Relaxed crystal structures

Li3Fe2GaO6 (P-3m1), relaxed in r2SCAN+U:
{"group": "P-3m1", "cell": {"a": 2.939, "c": 14.482}, "sites": [["Li", "1a", 0, 0, 0], ["Li", "2d", "1/3", "2/3", 0.3347], ["Fe", "2d", "1/3", "2/3", 0.8326], ["Ga", "1b", 0, 0, 0.5], ["O", "2c", 0, 0, 0.2449], ["O", "2d", "1/3", "2/3", 0.09], ["O", "2d", "1/3", "2/3", 0.5738]]}
